Relaxed structures: P63mc MoN(10-10) on R-3m NaLuS2(10-14)

2 cells of MoN(10-10) on 2 of NaLuS2(10-14), with [1-21-3] along [1-210]; the film is strained by −1.3% and −4.1% in the plane and +3.2% along its normal. The learned potential PET-MAD placed the film on the substrate, for up to three pairs of terminations. DFT then relaxed up to 6 Å on each side of the interface, with the rest of the substrate held and the rest of the film rigid, and the same atoms of each slab alone.

The strained slab of P63mc MoN(10-10) alone (48 Mo and 48 N atoms), relaxed in r2SCAN+rVV10:
96
Lattice="7.7297 0 0 0 7.9165 0 0 0 28" pbc="T T F"
N 5.781 3.586 6.874
N 1.916 7.544 6.873
N 3.921 1.525 6.964
N 0.057 5.484 6.964
Mo 5.882 1.687 7.634
Mo 2.017 5.645 7.634
Mo 7.648 3.467 7.673
Mo 3.783 7.425 7.673
Mo 2.041 1.542 7.806
Mo 3.915 3.463 7.814
Mo 5.906 5.5 7.806
Mo 0.05 7.421 7.814
N 1.935 3.56 8.438
N 5.8 7.519 8.438
N 0.05 1.518 8.496
N 3.915 5.476 8.496
N 4.945 2.455 9.345
N 1.08 6.414 9.345
N 3.012 0.48 9.361
N 6.877 4.438 9.361
Mo 1.029 0.523 10.078
Mo 2.952 2.508 10.061
Mo 4.894 4.481 10.078
Mo 6.817 6.466 10.061
Mo 4.929 0.53 10.251
Mo 6.832 2.486 10.267
Mo 1.064 4.488 10.251
Mo 2.967 6.444 10.267
N 6.897 0.457 11.087
N 1.108 2.436 11.078
N 3.032 4.415 11.087
N 4.972 6.394 11.078
N 3.856 1.581 11.825
N 7.72 5.539 11.825
N 5.8 3.547 11.872
N 1.935 7.506 11.872
Mo 5.821 1.508 12.573
Mo 0.084 3.515 12.576
Mo 1.956 5.466 12.573
Mo 3.948 7.473 12.576
Mo 2.016 1.536 12.875
Mo 3.89 3.488 12.879
Mo 5.881 5.494 12.875
Mo 0.025 7.446 12.879
N 7.718 1.586 13.612
N 1.919 3.562 13.648
N 3.853 5.544 13.612
N 5.784 7.52 13.648
N 3.089 0.416 14.382
N 4.965 2.434 14.377
N 6.954 4.374 14.382
N 1.101 6.392 14.377
Mo 1.098 0.539 15.133
Mo 4.963 4.498 15.133
Mo 2.961 2.434 15.152
Mo 6.825 6.393 15.152
Mo 4.963 0.539 15.445
Mo 6.825 2.436 15.425
Mo 1.098 4.497 15.445
Mo 2.961 6.394 15.425
N 6.939 0.425 16.187
N 1.087 2.454 16.193
N 3.074 4.383 16.187
N 4.952 6.413 16.193
N 3.876 1.569 16.944
N 5.808 3.559 16.928
N 0.011 5.527 16.944
N 1.944 7.517 16.928
Mo 5.877 1.528 17.734
Mo 2.012 5.486 17.734
Mo 0.046 3.495 17.785
Mo 3.91 7.454 17.785
Mo 2.024 1.498 17.941
Mo 5.889 5.456 17.941
Mo 3.96 3.467 17.955
Mo 0.095 7.426 17.955
N 0.047 1.535 18.686
N 1.976 3.521 18.683
N 3.912 5.493 18.686
N 5.841 7.479 18.683
N 4.975 2.436 19.534
N 1.11 6.394 19.534
N 2.986 0.515 19.552
N 6.85 4.473 19.552
Mo 4.917 0.356 20.325
Mo 0.993 0.476 20.258
Mo 3.018 2.543 20.26
Mo 6.973 2.477 20.314
Mo 1.052 4.314 20.325
Mo 4.858 4.435 20.258
Mo 3.108 6.436 20.314
Mo 6.882 6.502 20.26
N 6.808 0.545 21.052
N 1.107 2.428 21.072
N 2.943 4.504 21.052
N 4.972 6.387 21.072

The interface (14 Lu, 48 Mo, 48 N, 14 Na and 28 S atoms), relaxed in r2SCAN+rVV10:
152
Lattice="7.7297 0 0 0 7.9165 0 0 0 46.08" pbc="T T F"
S 1.936 6.633 6.561
S 5.801 6.633 6.561
Na 0.004 4.527 6.678
Na 3.869 4.527 6.678
S 1.935 2.329 6.789
S 5.8 2.329 6.789
Lu 0.002 0.44 6.889
Lu 3.867 0.44 6.889
Na 1.932 6.378 9.443
Na 5.797 6.378 9.443
S 0.001 0.579 9.459
S 3.866 0.579 9.459
Lu 1.933 2.466 9.462
Lu 5.798 2.466 9.462
S 0.001 4.301 9.559
S 3.865 4.301 9.559
Na 0 0.369 12.245
Na 3.865 0.369 12.245
S 1.932 2.478 12.157
S 5.797 2.478 12.157
Lu 0 4.328 12.245
Lu 3.865 4.328 12.245
S 1.932 6.177 12.333
S 5.797 6.177 12.333
S 0 4.365 14.921
S 3.865 4.365 14.921
Na 1.932 2.256 15.01
Na 5.797 2.256 15.01
Lu 1.932 6.214 15.01
Lu 5.797 6.214 15.01
S 0 0.148 15.098
S 3.865 0.148 15.098
S 1.932 6.252 17.686
S 5.797 6.252 17.686
Lu 0 0.185 17.774
Lu 3.865 0.185 17.774
Na 0 4.143 17.774
Na 3.865 4.143 17.774
S 1.932 2.034 17.862
S 5.797 2.034 17.862
S 0.05 0.174 20.41
S 3.845 0.226 20.435
Lu 5.852 2.025 20.543
Na 2.03 5.95 20.458
Na 5.759 6.015 20.489
Lu 1.911 2.103 20.559
S 3.907 3.822 20.713
S 7.726 3.984 20.688
Na 3.792 0.013 23.181
S 6.092 1.825 23.201
S 1.715 2.156 23.172
S 5.543 5.885 23.193
Na 0.179 7.658 23.172
Lu 4.132 3.489 23.427
Lu 7.611 4.15 23.425
S 2.337 5.3 24.076
N 3.57 1.999 25.277
N 5.363 3.983 25.347
N 7.426 5.831 25.275
N 1.425 0.098 25.42
Mo 1.588 2.166 25.881
Mo 5.499 6.09 25.921
Mo 3.337 3.952 26.157
Mo 7.248 7.842 26.154
Mo 3.331 0.084 26.269
Mo 5.345 2.113 26.282
Mo 1.492 6.061 26.268
Mo 7.231 4.008 26.35
N 5.325 0.053 26.936
N 7.35 1.978 26.908
N 3.497 5.985 26.919
N 1.458 4.023 26.981
N 2.328 1.19 27.765
N 4.328 3.073 27.807
N 6.181 5.147 27.802
N 0.441 7.049 27.832
Mo 4.321 1.056 28.519
Mo 6.309 3.073 28.547
Mo 2.451 7.045 28.512
Mo 0.457 5.029 28.566
Mo 0.452 1.056 28.744
Mo 4.325 5.032 28.749
Mo 2.432 3.094 28.771
Mo 6.29 7.053 28.77
N 6.198 1.167 29.535
N 2.337 5.125 29.534
N 0.434 3.118 29.559
N 4.285 7.077 29.561
N 1.543 0.018 30.306
N 3.435 2.024 30.303
N 5.402 3.971 30.306
N 7.289 5.993 30.318
Mo 7.294 0.126 31.042
Mo 3.429 4.084 31.042
Mo 1.427 2.021 31.061
Mo 5.292 5.979 31.061
Mo 5.292 2.022 31.333
Mo 1.427 5.98 31.333
Mo 3.43 0.126 31.353
Mo 7.294 4.084 31.353
N 5.418 0.002 32.101
N 7.294 2.019 32.108
N 1.553 3.96 32.101
N 3.43 5.977 32.108
N 4.25 3.15 32.84
N 0.385 7.108 32.84
N 2.318 1.173 32.875
N 6.183 5.132 32.875
Mo 4.347 1.122 33.612
Mo 6.22 3.073 33.608
Mo 0.482 5.08 33.612
Mo 2.355 7.032 33.608
Mo 0.424 1.095 33.915
Mo 2.415 3.101 33.91
Mo 4.289 5.054 33.915
Mo 6.28 7.06 33.91
N 6.19 1.167 34.679
N 0.405 3.125 34.652
N 2.325 5.125 34.679
N 4.27 7.083 34.652
N 1.487 0.051 35.405
N 3.459 1.993 35.411
N 5.352 4.01 35.405
N 7.324 5.952 35.411
Mo 7.219 0.057 36.216
Mo 1.485 2.092 36.24
Mo 3.354 4.015 36.216
Mo 5.35 6.05 36.24
Mo 3.327 0.073 36.415
Mo 5.32 2.134 36.43
Mo 7.192 4.032 36.415
Mo 1.455 6.092 36.43
N 5.313 0.09 37.147
N 1.448 4.048 37.147
N 7.296 2.02 37.17
N 3.431 5.978 37.17
N 2.401 1.102 38.015
N 4.28 3.14 38.024
N 6.265 5.06 38.015
N 0.416 7.098 38.024
Mo 4.397 1.125 38.726
Mo 6.236 3.029 38.747
Mo 0.532 5.084 38.726
Mo 2.371 6.987 38.747
Mo 0.481 1.258 38.831
Mo 2.284 3.096 38.768
Mo 4.346 5.216 38.831
Mo 6.149 7.055 38.768
N 6.315 1.067 39.525
N 2.45 5.025 39.525
N 0.421 3.148 39.553
N 4.286 7.106 39.553

The strained slab of P63mc MoN(10-10) alone (48 Mo and 48 N atoms), relaxed in r2SCAN+rVV10:
96
Lattice="7.7297 0 0 0 7.9165 0 0 0 28" pbc="T T F"
N 1.492 0.05 6.95
N 3.501 1.952 6.864
N 5.357 4.009 6.95
N 7.365 5.911 6.864
Mo 3.395 3.841 7.638
Mo 7.26 7.8 7.638
Mo 1.633 2.067 7.653
Mo 5.498 6.025 7.653
Mo 3.369 0.03 7.787
Mo 5.372 2.07 7.798
Mo 7.234 3.988 7.786
Mo 1.507 6.028 7.798
N 7.353 1.97 8.43
N 3.489 5.928 8.43
N 5.361 0.058 8.483
N 1.496 4.016 8.483
N 2.416 1.088 9.335
N 4.345 3.084 9.345
N 6.281 5.046 9.335
N 0.48 7.042 9.345
Mo 6.335 3.018 10.048
Mo 2.47 6.977 10.048
Mo 4.391 1.056 10.067
Mo 0.526 5.014 10.067
Mo 0.526 1.076 10.244
Mo 4.39 5.035 10.244
Mo 2.433 3.024 10.25
Mo 6.298 6.983 10.25
N 6.256 1.111 11.058
N 0.455 3.104 11.079
N 2.391 5.069 11.058
N 4.32 7.063 11.079
N 3.467 1.998 11.838
N 5.445 3.937 11.828
N 7.331 5.957 11.838
N 1.58 7.895 11.828
Mo 7.331 0.092 12.558
Mo 1.464 1.987 12.576
Mo 3.466 4.05 12.558
Mo 5.329 5.945 12.576
Mo 5.329 1.989 12.849
Mo 1.464 5.947 12.849
Mo 3.467 0.092 12.869
Mo 7.332 4.05 12.869
N 7.332 1.986 13.623
N 1.591 3.926 13.616
N 3.467 5.944 13.623
N 5.455 7.885 13.616
N 2.356 1.14 14.39
N 4.288 3.116 14.355
N 6.221 5.098 14.39
N 0.423 7.074 14.355
Mo 4.384 1.088 15.127
Mo 6.257 3.04 15.124
Mo 0.52 5.047 15.127
Mo 2.393 6.998 15.124
Mo 0.461 1.062 15.43
Mo 2.452 3.068 15.426
Mo 4.326 5.02 15.43
Mo 6.317 7.026 15.426
N 6.228 1.134 16.195
N 0.443 3.091 16.167
N 2.363 5.092 16.195
N 4.307 7.05 16.167
N 1.525 0.018 16.92
N 3.497 1.96 16.927
N 5.39 3.976 16.92
N 7.362 5.918 16.927
Mo 7.256 0.024 17.732
Mo 3.392 3.982 17.732
Mo 1.523 2.058 17.755
Mo 5.388 6.017 17.755
Mo 3.364 0.04 17.931
Mo 5.357 2.101 17.945
Mo 7.229 3.998 17.931
Mo 1.492 6.059 17.945
N 5.35 0.057 18.663
N 7.333 1.986 18.685
N 1.485 4.015 18.663
N 3.468 5.945 18.685
N 2.438 1.068 19.531
N 4.318 3.107 19.539
N 6.303 5.026 19.531
N 0.453 7.065 19.539
Mo 4.435 1.092 20.242
Mo 0.57 5.05 20.242
Mo 0.518 1.224 20.347
Mo 6.273 2.996 20.262
Mo 2.321 3.063 20.284
Mo 4.383 5.182 20.347
Mo 2.408 6.954 20.262
Mo 6.186 7.021 20.284
N 6.353 1.033 21.041
N 2.488 4.992 21.041
N 0.459 3.115 21.069
N 4.324 7.073 21.069
